Relaxed structures from a DFT study of N at the coincidence interface of Mo(110) with Ta-terminated WC-type TaN(0001)

They can include metastable forms and reference structures, such as a clean host or a free molecule. Learned potentials proposed many of the starting structures, and made any amorphous part.

A periodic cell (Mo90N43Ta56), relaxed in r2SCAN with the first 43 atoms held:
189
Lattice="0 7.7175 0 -13.6428 0 0 -0.8689 -1.413 24.5561" pbc="T T T"
Mo -1.758 2.197 0.004
N -2.921 0.584 20.647
N -0.978 2.755 20.648
N -3.889 3.339 20.65
N -1.952 5.534 20.647
N -7.773 -1.166 20.66
N -10.701 -0.664 20.681
N -13.643 -0.034 20.654
N -5.828 1.098 20.654
N -8.746 1.564 20.668
N -11.68 2.104 20.679
N -6.8 3.826 20.656
N -9.723 4.302 20.677
N -12.662 4.89 20.669
N -4.857 6.083 20.653
Ta -3.247 -0.994 22.13
Ta -6.16 -0.54 22.134
Ta -9.056 -0.163 22.14
Ta -11.999 0.39 22.127
Ta -1.297 1.133 22.113
Ta -4.219 1.757 22.135
Ta -7.124 2.152 22.134
Ta -10.029 2.562 22.143
Ta -12.984 3.204 22.12
Ta -2.275 3.939 22.121
Ta -5.192 4.478 22.135
Ta -8.088 4.849 22.136
Ta -11.01 5.319 22.138
Ta -13.963 6.031 22.116
Mo -5.319 0.777 24.472
Mo -13.533 0.854 24.507
Mo -8.064 0.914 24.455
Mo -10.793 0.975 24.521
Mo -3.522 3.332 24.538
Mo -14.448 3.413 24.513
Mo -6.231 3.389 24.458
Mo -11.696 3.512 24.545
Mo -8.98 3.528 24.464
Mo -4.416 5.9 24.501
Mo -12.614 6.034 24.532
Mo -7.147 6.01 24.453
Mo -1.721 5.962 24.546
Mo -9.89 6.125 24.488
Mo -8.092 1.01 2.14
Mo -5.376 0.98 2.133
Mo -6.282 3.564 2.129
Mo -7.187 6.148 2.13
Mo -4.472 6.117 2.147
Mo -13.555 0.984 2.212
Mo -10.827 1.014 2.178
Mo -2.651 0.965 2.175
Mo -3.563 3.539 2.164
Mo -0.82 3.545 2.199
Mo -11.74 3.581 2.197
Mo -8.999 3.586 2.152
Mo -12.65 6.142 2.211
Mo -1.734 6.111 2.184
Mo -9.911 6.16 2.165
Mo -12.637 2.279 4.401
Mo -9.901 2.285 4.389
Mo -7.183 2.281 4.371
Mo -4.466 2.268 4.377
Mo -1.738 2.274 4.4
Mo -5.371 4.845 4.374
Mo -2.647 4.841 4.393
Mo -13.555 4.852 4.402
Mo -10.811 4.854 4.394
Mo -8.088 4.854 4.38
Mo -11.721 7.424 4.399
Mo -8.994 7.431 4.384
Mo -6.28 7.422 4.372
Mo -3.556 7.411 4.383
Mo -0.828 7.423 4.403
Mo -13.543 0.994 6.616
Mo -10.803 0.999 6.622
Mo -8.078 0.991 6.626
Mo -5.362 0.979 6.623
Mo -2.643 0.989 6.618
Mo -11.718 3.573 6.615
Mo -8.982 3.569 6.621
Mo -6.269 3.556 6.627
Mo -3.551 3.558 6.618
Mo -0.814 3.566 6.623
Mo -12.632 6.141 6.614
Mo -9.892 6.143 6.625
Mo -7.167 6.127 6.621
Mo -4.458 6.127 6.619
Mo -1.729 6.136 6.618
Mo -11.71 -0.278 8.829
Mo -8.946 -0.309 8.836
Mo -3.54 -0.32 8.841
Mo -0.812 -0.285 8.815
Mo -12.624 2.305 8.818
Mo -9.884 2.303 8.841
Mo -4.455 2.251 8.847
Mo -1.712 2.267 8.82
Mo -2.628 4.833 8.829
Mo -13.547 4.864 8.823
Mo -10.794 4.882 8.834
Mo -6.261 -0.316 8.868
Mo -7.163 2.261 8.872
Mo -8.067 4.846 8.876
Mo -5.361 4.824 8.857
Mo -10.683 0.976 10.937
Mo -2.643 0.928 11.024
Mo -3.556 3.469 11.035
Mo -11.722 3.671 11.032
Mo -12.633 6.208 11.029
Mo -5.342 0.874 11.097
Mo -8.065 0.984 11.114
Mo -13.507 1.064 11.079
Mo -6.252 3.475 11.117
Mo -8.984 3.603 11.104
Mo -0.865 3.598 11.075
Mo -4.448 6.016 11.061
Mo -7.162 6.087 11.12
Mo -1.724 6.137 11.07
Mo -9.899 6.181 11.084
N -11.843 1.994 12.262
Ta -9.072 -0.143 13.443
Ta -10.088 2.563 13.443
Ta -8.109 4.874 13.445
Ta -11.016 5.319 13.447
Ta -6.175 -0.504 13.453
Ta -12.025 0.374 13.513
Ta -1.342 1.099 13.483
Ta -4.235 1.779 13.458
Ta -7.143 2.183 13.454
Ta -13.017 3.184 13.522
Ta -2.285 3.929 13.48
Ta -5.206 4.507 13.454
Ta -13.973 6 13.48
Ta -3.267 6.721 13.467
N -10.712 -0.665 14.922
N -13.647 -0.052 14.949
N -5.841 1.114 14.935
N -8.767 1.583 14.919
N -3.905 3.348 14.945
N -6.813 3.841 14.932
N -9.735 4.303 14.915
N -12.674 4.876 14.931
N -1.964 5.533 14.95
N -4.873 6.095 14.941
N -7.787 6.568 14.926
N -2.939 0.586 14.95
N -11.703 2.105 14.968
N -0.993 2.748 14.953
Ta -9.094 -0.064 16.347
Ta -7.148 2.175 16.349
Ta -8.119 4.912 16.348
Ta -6.174 -0.564 16.351
Ta -12.018 0.476 16.373
Ta -1.302 1.083 16.361
Ta -4.228 1.66 16.356
Ta -10.067 2.681 16.355
Ta -12.997 3.252 16.373
Ta -2.281 3.856 16.363
Ta -5.201 4.41 16.353
Ta -11.043 5.432 16.35
Ta -13.97 6.025 16.362
Ta -3.254 6.62 16.359
N -10.711 -0.626 17.801
N -13.642 -0.039 17.804
N -2.923 0.551 17.798
N -5.844 1.086 17.795
N -8.764 1.593 17.796
N -11.687 2.14 17.807
N -0.975 2.733 17.804
N -3.899 3.308 17.798
N -6.817 3.827 17.795
N -9.738 4.34 17.799
N -12.664 4.909 17.803
N -1.949 5.505 17.799
N -4.871 6.059 17.796
N -7.791 6.568 17.794
Ta -3.247 -1.099 19.239
Ta -6.166 -0.571 19.239
Ta -9.087 -0.071 19.243
Ta -12.011 0.482 19.248
Ta -1.297 1.086 19.238
Ta -4.22 1.656 19.239
Ta -7.139 2.167 19.239
Ta -10.061 2.678 19.247
Ta -12.987 3.255 19.246
Ta -2.272 3.855 19.238
Ta -5.193 4.404 19.239
Ta -8.113 4.905 19.24
Ta -11.036 5.435 19.246
Ta -13.963 6.03 19.241

A periodic cell (Mo90N43Ta56), relaxed in r2SCAN with the first 43 atoms held:
189
Lattice="0 7.7175 0 -13.6428 0 0 -0.8689 -1.413 24.5561" pbc="T T T"
Mo -1.758 2.197 0.004
N -2.921 0.584 20.647
N -0.978 2.755 20.648
N -3.889 3.339 20.65
N -1.952 5.534 20.647
N -7.773 -1.166 20.66
N -10.701 -0.664 20.681
N -13.643 -0.034 20.654
N -5.828 1.098 20.654
N -8.746 1.564 20.668
N -11.68 2.104 20.679
N -6.8 3.826 20.656
N -9.723 4.302 20.677
N -12.662 4.89 20.669
N -4.857 6.083 20.653
Ta -3.247 -0.994 22.13
Ta -6.16 -0.54 22.134
Ta -9.056 -0.163 22.14
Ta -11.999 0.39 22.127
Ta -1.297 1.133 22.113
Ta -4.219 1.757 22.135
Ta -7.124 2.152 22.134
Ta -10.029 2.562 22.143
Ta -12.984 3.204 22.12
Ta -2.275 3.939 22.121
Ta -5.192 4.478 22.135
Ta -8.088 4.849 22.136
Ta -11.01 5.319 22.138
Ta -13.963 6.031 22.116
Mo -5.319 0.777 24.472
Mo -13.533 0.854 24.507
Mo -8.064 0.914 24.455
Mo -10.793 0.975 24.521
Mo -3.522 3.332 24.538
Mo -14.448 3.413 24.513
Mo -6.231 3.389 24.458
Mo -11.696 3.512 24.545
Mo -8.98 3.528 24.464
Mo -4.416 5.9 24.501
Mo -12.614 6.034 24.532
Mo -7.147 6.01 24.453
Mo -1.721 5.962 24.546
Mo -9.89 6.125 24.488
Mo -8.095 1.022 2.14
Mo -5.38 0.991 2.133
Mo -6.285 3.574 2.127
Mo -4.475 6.129 2.148
Mo -7.191 6.159 2.132
Mo -13.557 0.998 2.212
Mo -10.829 1.026 2.179
Mo -2.654 0.976 2.175
Mo -11.743 3.593 2.196
Mo -9.002 3.598 2.153
Mo -3.567 3.551 2.163
Mo -0.823 3.558 2.199
Mo -1.737 6.123 2.185
Mo -12.651 6.155 2.213
Mo -9.913 6.173 2.164
Mo -12.641 2.301 4.402
Mo -9.906 2.308 4.392
Mo -7.191 2.302 4.374
Mo -4.473 2.291 4.377
Mo -1.746 2.298 4.399
Mo -13.559 4.874 4.402
Mo -10.814 4.877 4.396
Mo -8.094 4.878 4.377
Mo -5.381 4.867 4.374
Mo -2.654 4.864 4.392
Mo -11.727 7.447 4.398
Mo -6.285 7.443 4.373
Mo -3.564 7.434 4.384
Mo -0.833 7.447 4.401
Mo -9 7.451 4.388
Mo -13.553 1.031 6.61
Mo -10.81 1.036 6.627
Mo -8.085 1.02 6.627
Mo -5.376 1.016 6.623
Mo -2.653 1.025 6.614
Mo -11.721 3.605 6.621
Mo -8.994 3.6 6.631
Mo -6.279 3.588 6.628
Mo -3.563 3.594 6.616
Mo -0.823 3.6 6.615
Mo -12.636 6.179 6.611
Mo -9.898 6.177 6.625
Mo -7.186 6.165 6.631
Mo -4.47 6.163 6.618
Mo -1.738 6.172 6.619
Mo -3.553 -0.273 8.833
Mo -11.717 -0.211 8.822
Mo -0.828 -0.239 8.811
Mo -12.636 2.344 8.83
Mo -9.872 2.318 8.843
Mo -4.465 2.294 8.845
Mo -1.732 2.326 8.815
Mo -13.549 4.921 8.808
Mo -10.807 4.923 8.84
Mo -2.636 4.877 8.823
Mo -6.279 -0.275 8.868
Mo -8.985 -0.248 8.877
Mo -7.181 2.304 8.878
Mo -8.083 4.883 8.88
Mo -5.377 4.867 8.853
Mo -2.653 1.025 11.05
Mo -13.564 1.097 11.041
Mo -3.563 3.528 11.017
Mo -11.629 3.618 10.951
Mo -12.636 6.3 10.998
Mo -5.363 0.922 11.085
Mo -8.089 1.023 11.124
Mo -10.821 1.108 11.07
Mo -6.265 3.513 11.112
Mo -8.998 3.638 11.116
Mo -0.801 3.683 11.086
Mo -7.176 6.122 11.124
Mo -4.47 6.074 11.054
Mo -1.801 6.216 11.063
Mo -9.91 6.255 11.098
N -12.792 4.69 12.266
Ta -9.066 -0.137 13.444
Ta -11.985 0.334 13.447
Ta -10.033 2.567 13.443
Ta -11.049 5.282 13.443
Ta -6.167 -0.497 13.455
Ta -1.297 1.055 13.481
Ta -4.229 1.754 13.463
Ta -7.133 2.2 13.455
Ta -12.997 3.112 13.532
Ta -2.311 3.876 13.481
Ta -5.197 4.511 13.456
Ta -8.101 4.885 13.454
Ta -13.973 5.938 13.507
Ta -3.246 6.698 13.475
N -10.7 -0.683 14.911
N -13.642 -0.086 14.929
N -5.835 1.109 14.941
N -8.75 1.575 14.925
N -11.676 2.072 14.925
N -3.903 3.332 14.95
N -6.805 3.841 14.936
N -9.731 4.31 14.918
N -1.958 5.509 14.95
N -4.867 6.087 14.943
N -7.777 6.566 14.932
N -2.93 0.568 14.951
N -0.976 2.71 14.958
N -12.669 4.851 14.967
Ta -9.086 -0.072 16.348
Ta -12.01 0.46 16.349
Ta -10.061 2.672 16.348
Ta -8.114 4.908 16.35
Ta -6.167 -0.57 16.354
Ta -1.295 1.062 16.362
Ta -4.221 1.649 16.358
Ta -7.14 2.17 16.352
Ta -12.985 3.227 16.377
Ta -2.27 3.838 16.361
Ta -5.195 4.402 16.356
Ta -11.034 5.422 16.354
Ta -13.964 6.007 16.368
Ta -3.248 6.607 16.361
N -10.708 -0.631 17.797
N -13.634 -0.05 17.799
N -2.919 0.542 17.799
N -5.839 1.081 17.798
N -8.76 1.588 17.796
N -11.68 2.125 17.8
N -0.97 2.721 17.804
N -3.893 3.301 17.799
N -6.812 3.823 17.797
N -9.733 4.334 17.797
N -12.657 4.896 17.804
N -1.945 5.492 17.802
N -4.867 6.053 17.798
N -7.786 6.564 17.797
Ta -3.244 -1.104 19.239
Ta -6.164 -0.574 19.24
Ta -9.085 -0.073 19.243
Ta -12.008 0.477 19.243
Ta -1.293 1.08 19.238
Ta -4.218 1.652 19.24
Ta -7.137 2.165 19.24
Ta -10.059 2.674 19.245
Ta -12.983 3.249 19.246
Ta -2.269 3.85 19.239
Ta -5.191 4.401 19.24
Ta -8.111 4.903 19.241
Ta -11.034 5.43 19.247
Ta -13.96 6.024 19.242

A periodic cell (Mo90N43Ta56), relaxed in r2SCAN with the first 43 atoms held:
189
Lattice="0 7.7175 0 -13.6428 0 0 -0.8689 -1.413 24.5561" pbc="T T T"
Mo -1.758 2.197 0.004
N -2.921 0.584 20.647
N -0.978 2.755 20.648
N -3.889 3.339 20.65
N -1.952 5.534 20.647
N -7.773 -1.166 20.66
N -10.701 -0.664 20.681
N -13.643 -0.034 20.654
N -5.828 1.098 20.654
N -8.746 1.564 20.668
N -11.68 2.104 20.679
N -6.8 3.826 20.656
N -9.723 4.302 20.677
N -12.662 4.89 20.669
N -4.857 6.083 20.653
Ta -3.247 -0.994 22.13
Ta -6.16 -0.54 22.134
Ta -9.056 -0.163 22.14
Ta -11.999 0.39 22.127
Ta -1.297 1.133 22.113
Ta -4.219 1.757 22.135
Ta -7.124 2.152 22.134
Ta -10.029 2.562 22.143
Ta -12.984 3.204 22.12
Ta -2.275 3.939 22.121
Ta -5.192 4.478 22.135
Ta -8.088 4.849 22.136
Ta -11.01 5.319 22.138
Ta -13.963 6.031 22.116
Mo -5.319 0.777 24.472
Mo -13.533 0.854 24.507
Mo -8.064 0.914 24.455
Mo -10.793 0.975 24.521
Mo -3.522 3.332 24.538
Mo -14.448 3.413 24.513
Mo -6.231 3.389 24.458
Mo -11.696 3.512 24.545
Mo -8.98 3.528 24.464
Mo -4.416 5.9 24.501
Mo -12.614 6.034 24.532
Mo -7.147 6.01 24.453
Mo -1.721 5.962 24.546
Mo -9.89 6.125 24.488
Mo -8.09 1 2.139
Mo -5.373 0.97 2.135
Mo -6.279 3.555 2.126
Mo -7.184 6.138 2.13
Mo -4.468 6.107 2.147
Mo -13.553 0.973 2.212
Mo -10.825 1.004 2.179
Mo -2.647 0.953 2.176
Mo -3.56 3.529 2.163
Mo -0.817 3.534 2.198
Mo -11.738 3.57 2.195
Mo -8.997 3.575 2.153
Mo -12.647 6.13 2.211
Mo -9.91 6.15 2.164
Mo -1.732 6.101 2.185
Mo -4.456 2.248 4.376
Mo -12.632 2.259 4.402
Mo -9.899 2.265 4.388
Mo -7.177 2.258 4.374
Mo -1.731 2.252 4.401
Mo -13.55 4.83 4.403
Mo -10.806 4.834 4.395
Mo -8.081 4.836 4.377
Mo -5.366 4.826 4.372
Mo -2.64 4.82 4.391
Mo -11.717 7.404 4.4
Mo -8.989 7.411 4.382
Mo -6.272 7.403 4.369
Mo -3.549 7.391 4.383
Mo -0.819 7.402 4.404
Mo -13.532 0.962 6.625
Mo -10.801 0.97 6.619
Mo -8.067 0.965 6.617
Mo -5.353 0.95 6.623
Mo -2.631 0.956 6.62
Mo -11.713 3.538 6.618
Mo -8.975 3.535 6.622
Mo -6.25 3.519 6.615
Mo -3.54 3.526 6.617
Mo -0.804 3.533 6.62
Mo -12.621 6.109 6.618
Mo -9.885 6.111 6.621
Mo -7.162 6.103 6.622
Mo -4.444 6.093 6.617
Mo -1.72 6.105 6.621
Mo -3.53 -0.36 8.843
Mo -11.698 -0.31 8.826
Mo -8.962 -0.315 8.841
Mo -0.791 -0.339 8.821
Mo -4.441 2.21 8.848
Mo -1.704 2.227 8.823
Mo -12.622 2.252 8.835
Mo -9.872 2.261 8.844
Mo -13.536 4.826 8.822
Mo -10.786 4.821 8.829
Mo -8.022 4.787 8.828
Mo -2.614 4.79 8.835
Mo -6.244 -0.357 8.862
Mo -7.149 2.227 8.872
Mo -5.342 4.786 8.857
Mo -9.739 6.05 10.927
Mo -2.642 0.875 11.029
Mo -3.536 3.409 11.037
Mo -11.706 3.599 11.027
Mo -1.718 6.051 11.046
Mo -5.331 0.838 11.103
Mo -13.57 0.98 11.072
Mo -10.807 1.044 11.066
Mo -8.058 0.953 11.105
Mo -6.238 3.439 11.114
Mo -8.974 3.537 11.094
Mo -0.798 3.527 11.081
Mo -4.425 5.967 11.075
Mo -7.133 6.052 11.112
Mo -12.573 6.166 11.073
N -10.894 -0.695 12.26
Ta -9.128 -0.148 13.443
Ta -7.152 2.172 13.445
Ta -10.048 2.597 13.45
Ta -8.111 4.87 13.443
Ta -6.183 -0.517 13.453
Ta -12.06 0.439 13.536
Ta -1.323 1.153 13.481
Ta -4.243 1.782 13.455
Ta -13.006 3.23 13.477
Ta -2.302 3.956 13.472
Ta -5.213 4.505 13.451
Ta -11.053 5.359 13.495
Ta -14.013 6.038 13.485
Ta -3.272 6.749 13.463
N -2.942 0.602 14.946
N -5.848 1.116 14.932
N -8.769 1.575 14.919
N -11.707 2.127 14.934
N -0.997 2.774 14.948
N -3.91 3.358 14.943
N -6.822 3.845 14.926
N -9.747 4.321 14.921
N -12.674 4.905 14.94
N -4.878 6.102 14.936
N -7.802 6.576 14.919
N -10.736 -0.636 14.969
N -13.67 -0.016 14.956
N -1.973 5.551 14.951
Ta -6.181 -0.558 16.349
Ta -7.152 2.179 16.347
Ta -8.127 4.92 16.346
Ta -9.1 -0.056 16.355
Ta -12.029 0.499 16.379
Ta -1.312 1.102 16.363
Ta -4.234 1.669 16.353
Ta -10.075 2.69 16.351
Ta -13.001 3.269 16.362
Ta -2.285 3.87 16.359
Ta -5.207 4.417 16.351
Ta -11.05 5.445 16.37
Ta -13.976 6.043 16.363
Ta -3.26 6.632 16.357
N -10.716 -0.614 17.808
N -13.648 -0.028 17.806
N -2.929 0.559 17.797
N -5.848 1.091 17.794
N -8.768 1.599 17.798
N -11.692 2.153 17.806
N -0.978 2.746 17.8
N -3.902 3.315 17.796
N -6.821 3.832 17.792
N -9.742 4.346 17.801
N -12.67 4.918 17.806
N -1.953 5.514 17.799
N -4.875 6.065 17.794
N -7.794 6.573 17.795
Ta -3.249 -1.095 19.238
Ta -6.168 -0.569 19.238
Ta -9.089 -0.067 19.245
Ta -12.014 0.488 19.25
Ta -1.3 1.092 19.238
Ta -4.223 1.659 19.238
Ta -7.141 2.17 19.239
Ta -10.063 2.682 19.247
Ta -12.99 3.261 19.244
Ta -2.275 3.86 19.237
Ta -5.195 4.407 19.238
Ta -8.114 4.908 19.241
Ta -13.966 6.035 19.242
Ta -11.039 5.439 19.251

A periodic cell (Mo90N43Ta56), relaxed in r2SCAN with the first 43 atoms held:
189
Lattice="0 7.7175 0 -13.6428 0 0 -0.8689 -1.413 24.5561" pbc="T T T"
Mo -1.758 2.197 0.004
N -2.921 0.584 20.647
N -0.978 2.755 20.648
N -3.889 3.339 20.65
N -1.952 5.534 20.647
N -7.773 -1.166 20.66
N -10.701 -0.664 20.681
N -13.643 -0.034 20.654
N -5.828 1.098 20.654
N -8.746 1.564 20.668
N -11.68 2.104 20.679
N -6.8 3.826 20.656
N -9.723 4.302 20.677
N -12.662 4.89 20.669
N -4.857 6.083 20.653
Ta -3.247 -0.994 22.13
Ta -6.16 -0.54 22.134
Ta -9.056 -0.163 22.14
Ta -11.999 0.39 22.127
Ta -1.297 1.133 22.113
Ta -4.219 1.757 22.135
Ta -7.124 2.152 22.134
Ta -10.029 2.562 22.143
Ta -12.984 3.204 22.12
Ta -2.275 3.939 22.121
Ta -5.192 4.478 22.135
Ta -8.088 4.849 22.136
Ta -11.01 5.319 22.138
Ta -13.963 6.031 22.116
Mo -5.319 0.777 24.472
Mo -13.533 0.854 24.507
Mo -8.064 0.914 24.455
Mo -10.793 0.975 24.521
Mo -3.522 3.332 24.538
Mo -14.448 3.413 24.513
Mo -6.231 3.389 24.458
Mo -11.696 3.512 24.545
Mo -8.98 3.528 24.464
Mo -4.416 5.9 24.501
Mo -12.614 6.034 24.532
Mo -7.147 6.01 24.453
Mo -1.721 5.962 24.546
Mo -9.89 6.125 24.488
Mo -8.1 1.033 2.142
Mo -5.384 1.004 2.134
Mo -6.29 3.586 2.127
Mo -4.479 6.142 2.147
Mo -7.194 6.17 2.131
Mo -13.559 1.011 2.213
Mo -10.832 1.04 2.178
Mo -2.657 0.988 2.176
Mo -11.745 3.605 2.196
Mo -9.005 3.611 2.154
Mo -3.57 3.563 2.163
Mo -0.826 3.572 2.199
Mo -1.74 6.136 2.185
Mo -12.654 6.168 2.212
Mo -9.917 6.185 2.166
Mo -6.295 -0.25 4.374
Mo -11.73 -0.246 4.4
Mo -9.007 -0.241 4.384
Mo -0.838 -0.247 4.402
Mo -12.647 2.327 4.399
Mo -9.913 2.33 4.396
Mo -7.199 2.325 4.376
Mo -4.481 2.315 4.376
Mo -1.752 2.323 4.397
Mo -13.563 4.898 4.402
Mo -10.82 4.902 4.399
Mo -8.104 4.901 4.38
Mo -5.389 4.892 4.374
Mo -2.663 4.89 4.391
Mo -3.572 7.459 4.382
Mo -13.557 1.07 6.607
Mo -10.817 1.07 6.626
Mo -8.103 1.058 6.635
Mo -5.389 1.053 6.622
Mo -2.663 1.063 6.613
Mo -11.729 3.648 6.626
Mo -9.004 3.632 6.634
Mo -6.295 3.625 6.627
Mo -3.575 3.634 6.609
Mo -0.834 3.641 6.607
Mo -12.64 6.213 6.62
Mo -9.912 6.212 6.636
Mo -7.197 6.199 6.632
Mo -4.483 6.2 6.616
Mo -1.748 6.208 6.613
Mo -11.732 -0.172 8.838
Mo -3.562 -0.227 8.827
Mo -0.831 -0.179 8.796
Mo -4.481 2.344 8.834
Mo -12.641 2.416 8.809
Mo -1.752 2.378 8.801
Mo -10.8 4.947 8.849
Mo -5.391 4.913 8.849
Mo -2.653 4.941 8.819
Mo -13.563 4.969 8.828
Mo -9.006 -0.208 8.884
Mo -6.298 -0.231 8.863
Mo -7.199 2.347 8.88
Mo -9.906 2.378 8.875
Mo -8.102 4.929 8.887
Mo -2.736 1.11 11.039
Mo -13.555 1.22 10.969
Mo -3.582 3.627 11.031
Mo -4.479 6.135 11.028
Mo -12.577 6.26 10.968
Mo -5.385 0.975 11.075
Mo -8.102 1.057 11.129
Mo -10.836 1.19 11.09
Mo -6.282 3.557 11.104
Mo -9.017 3.681 11.126
Mo -0.856 3.709 11.058
Mo -11.744 3.752 11.055
Mo -7.191 6.16 11.121
Mo -9.933 6.295 11.116
Mo -1.738 6.307 11.087
N -13.741 -0.326 12.27
Ta -12.01 0.289 13.444
Ta -10.024 2.574 13.443
Ta -12.955 3.073 13.448
Ta -10.995 5.283 13.443
Ta -6.158 -0.489 13.456
Ta -9.059 -0.128 13.454
Ta -1.285 0.977 13.492
Ta -4.207 1.736 13.468
Ta -7.126 2.21 13.457
Ta -2.265 3.824 13.481
Ta -5.19 4.492 13.461
Ta -8.09 4.903 13.457
Ta -3.277 6.647 13.477
Ta -13.965 5.852 13.55
N -10.694 -0.679 14.917
N -2.921 0.546 14.945
N -5.829 1.103 14.942
N -8.741 1.573 14.931
N -11.665 2.052 14.907
N -0.967 2.67 14.929
N -6.797 3.837 14.941
N -9.713 4.3 14.924
N -12.638 4.811 14.93
N -4.864 6.072 14.95
N -7.769 6.565 14.937
N -13.635 -0.119 14.966
N -3.894 3.314 14.951
N -1.947 5.467 14.965
Ta -10.053 2.663 16.348
Ta -12.976 3.206 16.349
Ta -11.027 5.411 16.348
Ta -6.161 -0.578 16.357
Ta -9.08 -0.077 16.35
Ta -12.001 0.448 16.353
Ta -1.289 1.043 16.363
Ta -4.214 1.635 16.36
Ta -7.133 2.164 16.354
Ta -2.264 3.815 16.362
Ta -5.188 4.391 16.359
Ta -8.106 4.903 16.353
Ta -13.953 5.979 16.381
Ta -3.238 6.589 16.361
N -10.703 -0.639 17.797
N -13.627 -0.063 17.801
N -2.914 0.529 17.8
N -5.834 1.075 17.799
N -8.755 1.583 17.799
N -11.677 2.118 17.796
N -0.961 2.708 17.797
N -3.888 3.29 17.799
N -6.807 3.818 17.799
N -9.729 4.328 17.797
N -12.649 4.879 17.799
N -1.94 5.478 17.804
N -4.861 6.045 17.8
N -7.781 6.559 17.799
Ta -6.161 -0.578 19.241
Ta -9.083 -0.076 19.244
Ta -12.005 0.472 19.243
Ta -1.29 1.074 19.238
Ta -4.215 1.647 19.24
Ta -7.135 2.162 19.241
Ta -10.057 2.671 19.245
Ta -12.98 3.242 19.241
Ta -2.266 3.843 19.239
Ta -5.188 4.397 19.241
Ta -8.109 4.9 19.242
Ta -11.031 5.426 19.245
Ta -13.956 6.017 19.244
Ta -3.241 6.607 19.24
